Relaxed structures from a DFT study of interstitial Cu at the intrinsic stacking fault on (111) in Si (Fd-3m)

They can include metastable forms, forms that only their symmetry keeps from distorting, and reference structures, such as a clean host or a free molecule. Many lattices were held, and may come from another functional. Learned potentials proposed many of the starting structures, and made any amorphous part.

A periodic cell with the fault and a point defect at one site (1 Cu and 192 Si atoms, charge +1), relaxed in r2SCAN:
193
Lattice="11.54 -6.6626 0 0 13.3252 0 0 0 25.1684" pbc="T T T"
Si 5.764 -3.329 2.327
Si 9.606 -3.325 2.321
Si 3.845 0 2.327
Si 7.688 0.004 2.327
Si 11.536 0.002 2.33
Si 1.92 3.335 2.326
Si 5.771 3.336 2.324
Si 9.613 3.332 2.33
Si 3.844 6.665 2.33
Si 7.689 6.664 2.33
Si 11.534 6.663 2.326
Si 1.919 9.99 2.324
Si 7.687 -4.439 3.108
Si 11.529 -4.436 3.094
Si 5.768 -1.11 3.112
Si 9.611 -1.107 3.108
Si 3.848 2.225 3.099
Si 7.689 2.223 3.113
Si 11.536 2.222 3.113
Si 1.921 5.554 3.112
Si 5.766 5.554 3.113
Si 9.613 5.553 3.112
Si 3.843 8.886 3.113
Si 1.92 12.211 3.098
Si 11.507 -4.424 5.444
Si 1.92 12.197 5.45
Si 5.77 -1.111 5.467
Si 9.607 -1.105 5.461
Si 3.859 2.23 5.45
Si 7.689 2.222 5.468
Si 11.536 2.218 5.468
Si 9.612 5.55 5.467
Si 1.922 5.556 5.466
Si 5.769 5.555 5.468
Si 3.842 8.885 5.468
Si 7.683 8.887 5.461
Si 1.906 1.119 6.14
Si 11.532 -2.21 6.24
Si 9.601 7.772 6.24
Si 3.848 -2.219 6.252
Si 7.692 -2.221 6.253
Si 5.769 1.107 6.252
Si 9.612 1.112 6.252
Si 3.845 4.444 6.251
Si 7.69 4.442 6.253
Si 11.536 4.44 6.251
Si 1.921 7.774 6.253
Si 5.765 7.775 6.252
Si 1.969 1.081 8.461
Si 7.698 -2.225 8.607
Si 11.522 -2.207 8.591
Si 5.781 1.104 8.606
Si 9.615 1.106 8.605
Si 3.892 4.448 8.607
Si 7.703 4.443 8.605
Si 1.925 7.761 8.605
Si 5.769 7.774 8.605
Si 9.593 7.777 8.591
Si 0.015 11.057 8.608
Si 3.856 11.095 8.606
Si 1.934 3.385 9.341
Si 11.496 6.622 9.341
Si 5.779 -3.335 9.402
Si 9.621 -3.336 9.402
Si 3.857 -0.007 9.39
Si 7.699 -0.008 9.403
Si 11.538 0.004 9.403
Si 5.794 3.319 9.405
Si 9.615 3.322 9.403
Si 3.852 6.665 9.403
Si 7.685 6.66 9.402
Si 1.945 9.977 9.405
Cu 1.247 1.497 10.592
Si 5.78 -3.336 11.773
Si 9.622 -3.337 11.775
Si 3.858 -0.008 11.786
Si 7.701 -0.008 11.774
Si 11.538 0.005 11.774
Si 5.793 3.319 11.772
Si 9.615 3.323 11.773
Si 1.935 3.386 11.833
Si 11.496 6.621 11.834
Si 3.852 6.665 11.773
Si 7.686 6.66 11.774
Si 1.945 9.978 11.772
Si 7.699 -2.225 12.572
Si 11.524 -2.206 12.59
Si 5.783 1.104 12.573
Si 9.616 1.107 12.574
Si 3.891 4.449 12.572
Si 7.702 4.443 12.574
Si 1.926 7.762 12.575
Si 5.77 7.773 12.574
Si 9.594 7.776 12.59
Si 0.015 11.058 12.572
Si 3.858 11.094 12.573
Si 1.973 1.079 12.721
Si 7.689 -2.219 14.944
Si 5.767 1.113 14.945
Si 9.611 1.112 14.946
Si 3.849 4.444 14.947
Si 7.691 4.445 14.945
Si 11.539 4.437 14.946
Si 1.919 7.773 14.946
Si 5.764 7.777 14.945
Si 3.843 11.105 14.944
Si 11.527 -2.212 14.959
Si 9.601 7.778 14.959
Si 1.903 1.121 15.058
Si 5.767 -3.328 15.733
Si 9.607 -3.327 15.744
Si 3.854 -0.005 15.747
Si 7.689 0.001 15.734
Si 11.534 0.008 15.739
Si 5.77 3.332 15.735
Si 9.611 3.332 15.733
Si 3.843 6.666 15.733
Si 7.681 6.663 15.739
Si 1.923 9.993 15.735
Si 1.917 3.362 15.755
Si 11.51 6.651 15.755
Si 5.766 -3.329 18.087
Si 9.61 -3.328 18.095
Si 3.845 0.001 18.099
Si 7.689 0.002 18.087
Si 11.535 0.005 18.091
Si 1.92 3.342 18.104
Si 5.767 3.334 18.088
Si 9.613 3.334 18.087
Si 3.843 6.665 18.087
Si 7.686 6.665 18.091
Si 11.528 6.66 18.104
Si 1.919 9.995 18.088
Si 11.534 -4.438 18.873
Si 5.769 -1.11 18.873
Si 9.612 -1.106 18.872
Si 3.845 2.225 18.872
Si 7.69 2.222 18.869
Si 11.536 2.225 18.872
Si 1.919 5.563 18.878
Si 5.764 5.554 18.871
Si 9.605 5.551 18.878
Si 3.844 8.886 18.869
Si 7.687 8.886 18.872
Si 1.919 12.215 18.872
Si 7.688 -4.439 21.225
Si 11.535 -4.439 21.227
Si 1.919 -1.109 21.226
Si 5.766 -1.108 21.226
Si 9.612 -1.106 21.226
Si 3.843 2.224 21.226
Si 7.69 2.223 21.224
Si 11.536 2.224 21.226
Si 1.919 5.558 21.229
Si 5.765 5.554 21.225
Si 9.61 5.553 21.23
Si 3.843 8.886 21.223
Si 9.611 -5.549 22.007
Si 3.843 -2.219 22.006
Si 7.689 -2.218 22.006
Si 11.535 -2.217 22.007
Si 1.919 1.113 22.007
Si 5.767 1.113 22.006
Si 9.613 1.114 22.008
Si 3.842 4.445 22.008
Si 7.688 4.443 22.008
Si 11.535 4.444 22.008
Si 1.92 7.778 22.008
Si 5.765 7.775 22.007
Si 9.611 -5.55 24.361
Si 3.842 -2.219 24.359
Si 7.687 -2.217 24.359
Si 11.535 -2.218 24.361
Si 1.919 1.113 24.361
Si 5.766 1.114 24.36
Si 9.613 1.113 24.362
Si 3.843 4.445 24.362
Si 7.69 4.444 24.361
Si 11.535 4.443 24.362
Si 1.919 7.775 24.361
Si 5.766 7.775 24.362
Si 11.535 -6.66 25.141
Si 5.765 -3.329 25.142
Si 9.61 -3.327 25.138
Si 3.844 0.002 25.141
Si 7.689 0.003 25.142
Si 11.537 0.003 25.144
Si 1.919 3.335 25.141
Si 5.767 3.335 25.14
Si 9.612 3.333 25.144
Si 3.843 6.665 25.144
Si 7.689 6.664 25.144
Si 1.919 9.995 25.14

A periodic cell with the fault and a point defect at one site (1 Cu and 192 Si atoms, charge +1), relaxed in r2SCAN:
193
Lattice="11.54 -6.6626 0 0 13.3252 0 0 0 25.1684" pbc="T T T"
Cu 3.821 2.198 0.782
Si 5.77 -3.332 2.337
Si 9.616 -3.331 2.337
Si 3.848 -0.016 2.344
Si 7.701 -0.003 2.337
Si 1.911 3.34 2.345
Si 5.783 3.339 2.347
Si 9.618 3.332 2.337
Si -0.001 6.663 2.337
Si 3.848 6.671 2.337
Si 7.695 6.663 2.337
Si 11.534 6.659 2.337
Si 1.923 9.993 2.337
Si 11.534 -4.451 3.124
Si 7.694 -4.441 3.126
Si 5.784 -1.111 3.124
Si 9.622 -1.113 3.127
Si 7.702 2.212 3.125
Si 1.929 5.564 3.124
Si 5.767 5.564 3.125
Si 9.613 5.55 3.127
Si 0.001 8.883 3.126
Si 3.847 8.889 3.127
Si 1.912 12.214 3.124
Si 3.849 2.222 3.195
Si 7.693 -4.442 5.48
Si 11.538 -4.439 5.48
Si 5.769 -1.113 5.48
Si 9.616 -1.11 5.481
Si 3.846 2.22 5.544
Si 7.696 2.224 5.481
Si 1.92 5.553 5.48
Si 5.774 5.553 5.481
Si 9.618 5.553 5.481
Si 0 8.884 5.48
Si 3.847 8.883 5.481
Si 1.925 12.212 5.48
Si 9.616 -5.552 6.264
Si 3.847 -2.222 6.265
Si 7.694 -2.221 6.264
Si 11.539 -2.219 6.265
Si 1.91 1.103 6.273
Si 5.783 1.104 6.273
Si 9.618 1.11 6.264
Si 7.696 4.443 6.265
Si 3.847 4.457 6.273
Si 1.923 7.774 6.264
Si 5.771 7.774 6.264
Si 0 11.104 6.264
Si 9.617 -5.551 8.618
Si 3.846 -2.221 8.618
Si 7.693 -2.221 8.618
Si 1.921 1.109 8.626
Si 5.771 1.11 8.625
Si 9.616 1.111 8.618
Si -0.001 4.442 8.618
Si 3.846 4.444 8.625
Si 7.694 4.443 8.618
Si 1.923 7.773 8.618
Si 5.77 7.773 8.618
Si 0 11.104 8.618
Si 5.77 -3.331 9.405
Si 9.616 -3.331 9.404
Si 3.846 -0.001 9.406
Si 7.696 -0.001 9.407
Si 1.922 3.332 9.406
Si 5.771 3.333 9.406
Si 9.617 3.332 9.404
Si 0 6.663 9.405
Si 3.847 6.666 9.407
Si 7.694 6.664 9.404
Si 11.537 6.661 9.408
Si 1.923 9.994 9.404
Si 5.77 -3.331 11.776
Si 9.616 -3.331 11.776
Si -0.001 0 11.778
Si 3.846 0 11.777
Si 7.694 0 11.778
Si 1.923 3.332 11.777
Si 5.77 3.332 11.777
Si 9.617 3.332 11.776
Si 0 6.663 11.776
Si 3.846 6.664 11.778
Si 7.693 6.663 11.776
Si 1.923 9.994 11.776
Si 9.616 -5.552 12.567
Si 3.846 -2.221 12.566
Si 7.693 -2.221 12.566
Si 1.923 1.111 12.566
Si 5.77 1.111 12.566
Si 9.617 1.111 12.566
Si -0.001 4.442 12.566
Si 3.846 4.442 12.566
Si 7.694 4.443 12.566
Si 1.922 7.774 12.566
Si 5.77 7.774 12.566
Si 0 11.104 12.567
Si 9.616 -5.552 14.938
Si 3.846 -2.221 14.937
Si 7.693 -2.221 14.938
Si 1.923 1.111 14.937
Si 5.77 1.111 14.937
Si 9.617 1.111 14.938
Si -0.001 4.442 14.937
Si 3.846 4.442 14.937
Si 7.694 4.442 14.937
Si 1.923 7.774 14.938
Si 5.77 7.774 14.938
Si 0 11.104 14.938
Si 5.77 -3.331 15.724
Si 9.617 -3.331 15.724
Si 0 0 15.723
Si 3.847 0 15.722
Si 7.693 0.001 15.722
Si 1.923 3.332 15.722
Si 5.77 3.332 15.722
Si 9.617 3.332 15.724
Si 0 6.663 15.724
Si 3.847 6.663 15.722
Si 7.693 6.663 15.724
Si 1.923 9.995 15.724
Si 5.77 -3.331 18.077
Si 9.616 -3.331 18.077
Si 0 0 18.076
Si 3.846 -0.001 18.075
Si 7.693 0 18.075
Si 1.922 3.332 18.075
Si 5.771 3.332 18.075
Si 9.617 3.331 18.077
Si 0 6.663 18.077
Si 3.846 6.662 18.075
Si 7.693 6.663 18.077
Si 1.923 9.994 18.077
Si 7.693 -4.441 18.86
Si 1.923 -1.11 18.858
Si 5.77 -1.11 18.858
Si 9.616 -1.11 18.857
Si 0 2.221 18.858
Si 3.847 2.221 18.852
Si 7.693 2.221 18.858
Si 1.924 5.552 18.858
Si 5.769 5.552 18.858
Si 9.617 5.553 18.858
Si 0 8.884 18.86
Si 3.847 8.883 18.857
Si 7.693 -4.442 21.215
Si 11.538 -4.443 21.214
Si 5.772 -1.112 21.214
Si 9.612 -1.108 21.211
Si 3.847 2.222 21.206
Si 7.696 2.22 21.214
Si 1.923 5.555 21.214
Si 5.77 5.555 21.214
Si 9.62 5.554 21.212
Si 0 8.883 21.215
Si 3.847 8.878 21.21
Si 1.921 12.214 21.214
Si 9.616 -5.552 22
Si 7.694 -2.222 22
Si 11.537 -2.22 21.986
Si 1.928 1.113 21.989
Si 5.767 1.113 21.99
Si 9.618 1.111 22
Si 3.847 4.438 21.99
Si 7.695 4.443 21.988
Si 1.923 7.774 22
Si 5.771 7.774 22
Si 0 11.104 22
Si 3.847 11.101 21.985
Si 11.488 -2.194 24.337
Si 1.912 1.102 24.345
Si 5.782 1.1 24.346
Si 3.845 4.457 24.346
Si 7.736 4.466 24.34
Si 3.845 11.043 24.336
Si 9.62 -5.551 24.354
Si 7.688 -2.22 24.354
Si 9.613 1.113 24.354
Si 1.922 7.767 24.354
Si 5.772 7.768 24.354
Si 0.003 11.106 24.354
Si 3.849 -0.069 25.12
Si 1.868 3.365 25.121
Si 5.816 3.358 25.127
Si 9.602 -3.336 25.152
Si 7.7 -0.004 25.155
Si 11.536 0.011 25.152
Si 9.628 3.328 25.152
Si 3.847 6.67 25.155
Si 7.697 6.672 25.152
Si 11.535 6.659 25.155
Si 1.912 9.982 25.152
Si 5.778 9.984 25.152

A periodic cell with the fault and a point defect at one site (1 Cu and 192 Si atoms, charge +1), relaxed in r2SCAN:
193
Lattice="11.54 -6.6626 0 0 13.3252 0 0 0 25.1684" pbc="T T T"
Cu 2.785 1.609 1.195
Si 5.777 -3.334 2.333
Si 9.605 -3.328 2.338
Si 0.018 0.011 2.328
Si 7.726 0.018 2.326
Si 5.789 3.343 2.34
Si 9.625 3.341 2.333
Si 0 6.67 2.333
Si 3.878 6.682 2.326
Si 7.706 6.665 2.333
Si 1.921 9.982 2.338
Si 3.895 -0.075 2.388
Si 1.881 3.411 2.388
Si 11.523 -4.433 3.138
Si 5.844 -1.124 3.139
Si 9.629 -1.11 3.129
Si 7.708 2.231 3.129
Si 11.537 2.223 3.129
Si 1.948 5.624 3.139
Si 5.786 5.56 3.129
Si 9.631 5.56 3.122
Si 3.854 8.895 3.129
Si 7.693 8.88 3.129
Si 1.922 12.196 3.137
Si 3.888 2.246 3.196
Si 11.53 -4.439 5.491
Si 5.777 -1.112 5.492
Si 9.617 -1.109 5.483
Si 3.83 2.212 5.535
Si 7.695 2.225 5.483
Si 11.537 2.219 5.484
Si 1.926 5.559 5.492
Si 5.774 5.552 5.483
Si 9.621 5.555 5.478
Si 3.848 8.883 5.483
Si 7.69 8.882 5.484
Si 1.921 12.206 5.491
Si 3.85 -2.223 6.267
Si 7.699 -2.224 6.271
Si 1.902 1.099 6.278
Si 5.777 1.11 6.272
Si 9.615 1.11 6.268
Si 0 4.446 6.267
Si 3.849 4.449 6.272
Si 7.698 4.445 6.265
Si 11.536 4.437 6.27
Si 1.923 7.78 6.271
Si 5.769 7.772 6.269
Si 9.611 7.772 6.271
Si 9.615 -5.552 8.623
Si 3.849 -2.22 8.621
Si 7.696 -2.222 8.623
Si 1.919 1.109 8.629
Si 5.772 1.111 8.624
Si 9.616 1.11 8.621
Si 0.001 4.444 8.62
Si 3.848 4.444 8.625
Si 7.697 4.444 8.619
Si 1.924 7.776 8.623
Si 5.77 7.773 8.621
Si 0 11.104 8.623
Si 5.771 -3.331 9.407
Si 9.619 -3.331 9.408
Si 3.847 0.001 9.407
Si 7.695 -0.001 9.408
Si 1.924 3.333 9.407
Si 5.773 3.333 9.406
Si 9.617 3.331 9.408
Si 0 6.665 9.407
Si 3.847 6.665 9.408
Si 7.693 6.663 9.408
Si 11.536 6.661 9.411
Si 1.925 9.996 9.408
Si 5.77 -3.331 11.778
Si 9.618 -3.331 11.778
Si -0.001 0 11.78
Si 3.847 0.001 11.778
Si 7.694 0 11.779
Si 1.923 3.332 11.778
Si 5.771 3.333 11.777
Si 9.617 3.331 11.778
Si 0 6.664 11.778
Si 3.847 6.664 11.779
Si 7.693 6.663 11.778
Si 1.924 9.996 11.778
Si 9.616 -5.552 12.567
Si 3.848 -2.22 12.567
Si 7.694 -2.221 12.566
Si 1.923 1.111 12.568
Si 5.77 1.111 12.566
Si 9.616 1.111 12.568
Si 0 4.443 12.567
Si 3.847 4.442 12.566
Si 7.694 4.443 12.567
Si 1.923 7.774 12.566
Si 5.769 7.774 12.568
Si 0 11.104 12.568
Si 9.616 -5.551 14.938
Si 3.847 -2.22 14.938
Si 7.693 -2.221 14.937
Si 1.923 1.111 14.939
Si 5.77 1.111 14.936
Si 9.616 1.111 14.939
Si 0 4.443 14.938
Si 3.847 4.442 14.937
Si 7.694 4.443 14.937
Si 1.923 7.774 14.937
Si 5.769 7.773 14.939
Si 0 11.104 14.938
Si 11.539 -6.663 15.724
Si 5.77 -3.331 15.724
Si 9.616 -3.33 15.722
Si 3.847 0.001 15.723
Si 7.692 0 15.723
Si 1.923 3.332 15.723
Si 5.771 3.333 15.72
Si 9.617 3.332 15.723
Si 0 6.664 15.724
Si 3.846 6.663 15.723
Si 7.693 6.663 15.723
Si 1.924 9.994 15.722
Si 9.614 -3.33 18.074
Si 3.847 -0.001 18.076
Si 7.691 0 18.076
Si 11.538 0.001 18.076
Si 1.923 3.332 18.076
Si 5.774 3.334 18.071
Si 9.617 3.331 18.076
Si 3.845 6.662 18.076
Si 7.693 6.663 18.075
Si 11.537 6.661 18.077
Si 1.923 9.992 18.074
Si 5.769 9.993 18.076
Si 3.851 2.224 18.848
Si 7.693 -4.442 18.857
Si 11.537 -4.441 18.852
Si 5.769 -1.112 18.858
Si 9.615 -1.11 18.856
Si 7.694 2.22 18.856
Si 1.921 5.552 18.859
Si 5.77 5.554 18.856
Si 9.613 5.551 18.859
Si 0 8.884 18.857
Si 3.846 8.882 18.857
Si 1.922 12.213 18.852
Si 7.694 -4.441 21.211
Si 11.53 -4.438 21.206
Si 5.77 -1.114 21.214
Si 9.612 -1.108 21.21
Si 3.87 2.235 21.2
Si 7.699 2.222 21.21
Si 9.612 5.549 21.214
Si 1.92 5.554 21.214
Si 5.774 5.556 21.21
Si 0.002 8.884 21.212
Si 3.847 8.879 21.211
Si 1.922 12.206 21.206
Si 1.939 1.12 21.931
Si 7.693 -2.222 21.998
Si 11.534 -2.219 21.992
Si 5.779 1.108 21.991
Si 9.62 1.112 21.997
Si 7.689 4.439 22.002
Si 11.536 4.442 21.997
Si 3.849 4.451 21.991
Si 1.923 7.773 21.998
Si 5.773 7.775 21.997
Si 9.614 7.769 21.997
Si 3.845 11.099 21.992
Si 11.477 -2.213 24.346
Si 1.877 1.085 24.267
Si 5.785 1.106 24.345
Si 3.85 4.457 24.344
Si 3.822 11.046 24.347
Si 7.68 -2.221 24.352
Si 9.616 1.112 24.352
Si 7.68 4.434 24.358
Si 11.525 4.431 24.351
Si 1.917 7.762 24.352
Si 5.772 7.772 24.352
Si 9.599 7.765 24.351
Si 3.886 -0.064 25.099
Si 7.702 -0.003 25.141
Si 11.534 0.001 25.146
Si 9.604 3.327 25.147
Si 1.887 3.399 25.099
Si 3.848 6.672 25.141
Si 7.684 6.654 25.147
Si 11.518 6.65 25.134
Si 5.767 9.988 25.146
Si 9.586 -3.347 25.153
Si 5.755 3.323 25.151
Si 1.895 9.976 25.153

A periodic cell with the fault and a point defect at one site (1 Cu and 192 Si atoms, charge +1), relaxed in r2SCAN:
193
Lattice="11.54 -6.6626 0 0 13.3252 0 0 0 25.1684" pbc="T T T"
Si 5.77 -3.332 2.329
Si 9.615 -3.331 2.329
Si 3.846 -0.016 2.318
Si 7.694 -0.001 2.328
Si 11.539 0.001 2.329
Si 1.909 3.34 2.318
Si 5.783 3.339 2.318
Si 9.617 3.332 2.329
Si 3.846 6.665 2.328
Si 7.693 6.664 2.329
Si 11.538 6.662 2.328
Si 1.922 9.993 2.329
Si 3.846 2.22 3.042
Si 7.693 -4.442 3.113
Si 11.537 -4.444 3.113
Si 5.773 -1.111 3.113
Si 9.617 -1.111 3.113
Si 7.695 2.219 3.113
Si 1.924 5.556 3.113
Si 5.768 5.556 3.113
Si 9.615 5.552 3.112
Si -0.001 8.884 3.113
Si 3.846 8.885 3.113
Si 1.92 12.214 3.113
Si 3.847 2.222 5.387
Si 7.693 -4.442 5.467
Si 11.532 -4.431 5.469
Si 5.765 -1.121 5.47
Si 9.612 -1.108 5.466
Si 7.701 2.231 5.469
Si 1.911 5.554 5.469
Si 5.782 5.554 5.469
Si 9.621 5.555 5.466
Si 0 8.884 5.467
Si 3.846 8.879 5.466
Si 1.928 12.204 5.469
Si 1.91 1.104 6.247
Si 5.782 1.104 6.246
Si 3.847 4.454 6.245
Si 9.616 -5.552 6.256
Si 7.694 -2.221 6.256
Si 11.533 -2.216 6.256
Si 9.617 1.11 6.256
Si 7.7 4.446 6.256
Si 1.923 7.774 6.256
Si 5.77 7.774 6.256
Si -0.001 11.104 6.256
Si 3.847 11.097 6.256
Cu 3.834 2.195 7.783
Si 7.696 -2.235 8.608
Si 11.532 -2.217 8.605
Si 1.865 1.077 8.64
Si 5.821 1.081 8.637
Si 9.627 1.112 8.608
Si 7.7 4.446 8.605
Si 11.536 4.427 8.608
Si 3.846 4.492 8.634
Si 1.915 7.78 8.608
Si 5.776 7.78 8.608
Si 9.603 7.775 8.608
Si 3.846 11.095 8.605
Si 5.77 -3.329 9.41
Si 9.619 -3.335 9.41
Si 3.845 -0.016 9.419
Si 7.739 -0.029 9.425
Si 1.908 3.336 9.419
Si 5.784 3.337 9.418
Si 9.613 3.327 9.41
Si 11.489 6.632 9.427
Si 0.003 6.661 9.41
Si 3.846 6.71 9.424
Si 7.688 6.661 9.41
Si 1.922 9.996 9.41
Si 5.771 -3.33 11.78
Si 9.618 -3.332 11.781
Si 3.847 0.006 11.791
Si 7.697 -0.003 11.793
Si 1.928 3.329 11.791
Si 5.766 3.329 11.791
Si 9.616 3.33 11.78
Si 0.001 6.663 11.78
Si 3.847 6.666 11.792
Si 7.692 6.663 11.78
Si 11.536 6.66 11.794
Si 1.923 9.995 11.78
Si 3.847 -2.222 12.571
Si 7.694 -2.225 12.576
Si 1.921 1.109 12.577
Si 5.772 1.11 12.577
Si 9.62 1.111 12.576
Si -0.001 4.442 12.571
Si 3.847 4.444 12.577
Si 7.694 4.442 12.571
Si 1.921 7.775 12.575
Si 5.772 7.775 12.575
Si 9.612 7.774 12.576
Si -0.001 11.1 12.576
Si 9.616 -5.552 14.947
Si 3.847 -2.22 14.944
Si 7.694 -2.222 14.947
Si 1.923 1.11 14.949
Si 5.771 1.11 14.949
Si 9.618 1.111 14.947
Si 0.001 4.442 14.944
Si 3.847 4.443 14.949
Si 7.693 4.442 14.944
Si 1.923 7.774 14.946
Si 5.77 7.774 14.946
Si 0 11.104 14.947
Si 5.77 -3.33 15.732
Si 9.618 -3.331 15.732
Si -0.001 0 15.732
Si 3.847 0 15.732
Si 7.695 0 15.732
Si 1.923 3.332 15.732
Si 5.771 3.332 15.732
Si 9.616 3.332 15.732
Si 0.001 6.663 15.732
Si 3.847 6.665 15.732
Si 7.693 6.663 15.732
Si 1.924 9.995 15.732
Si 5.77 -3.331 18.085
Si 9.617 -3.331 18.085
Si 0 0 18.085
Si 3.847 0 18.086
Si 7.693 0 18.085
Si 1.923 3.332 18.086
Si 5.77 3.332 18.086
Si 9.616 3.332 18.085
Si 0 6.663 18.085
Si 3.847 6.663 18.085
Si 7.693 6.663 18.085
Si 1.924 9.994 18.085
Si 7.693 -4.441 18.866
Si 1.923 -1.11 18.867
Si 5.77 -1.11 18.867
Si 9.617 -1.11 18.867
Si 0 2.221 18.867
Si 3.847 2.221 18.867
Si 7.694 2.221 18.867
Si 1.923 5.553 18.867
Si 5.77 5.553 18.867
Si 9.617 5.553 18.867
Si 0 8.884 18.866
Si 3.847 8.884 18.867
Si 7.693 -4.441 21.222
Si 1.923 -1.11 21.221
Si 5.77 -1.11 21.222
Si 9.616 -1.109 21.221
Si -0.001 2.221 21.222
Si 3.846 2.221 21.222
Si 7.693 2.221 21.222
Si 1.923 5.553 21.222
Si 5.77 5.553 21.222
Si 9.617 5.553 21.221
Si 0 8.884 21.221
Si 3.846 8.883 21.221
Si 9.616 -5.552 22.004
Si 3.846 -2.221 22.002
Si 7.693 -2.22 22.004
Si 1.923 1.111 22.003
Si 5.77 1.111 22.003
Si 9.617 1.111 22.004
Si -0.001 4.443 22.002
Si 3.846 4.443 22.003
Si 7.694 4.443 22.002
Si 1.923 7.774 22.004
Si 5.77 7.774 22.004
Si 0 11.105 22.004
Si 9.616 -5.552 24.359
Si 7.693 -2.221 24.359
Si 11.536 -2.219 24.356
Si 1.921 1.11 24.357
Si 5.771 1.11 24.357
Si 9.616 1.111 24.359
Si 3.846 4.444 24.357
Si 7.696 4.444 24.356
Si 1.922 7.774 24.359
Si 5.77 7.774 24.359
Si -0.001 11.104 24.359
Si 3.846 11.101 24.356
Si 5.77 -3.33 25.142
Si 9.616 -3.331 25.142
Si -0.001 0 25.141
Si 3.846 -0.002 25.133
Si 7.693 0 25.142
Si 1.92 3.333 25.133
Si 5.772 3.333 25.133
Si 9.616 3.331 25.142
Si 0 6.663 25.142
Si 3.846 6.664 25.141
Si 7.692 6.663 25.142
Si 1.922 9.995 25.142
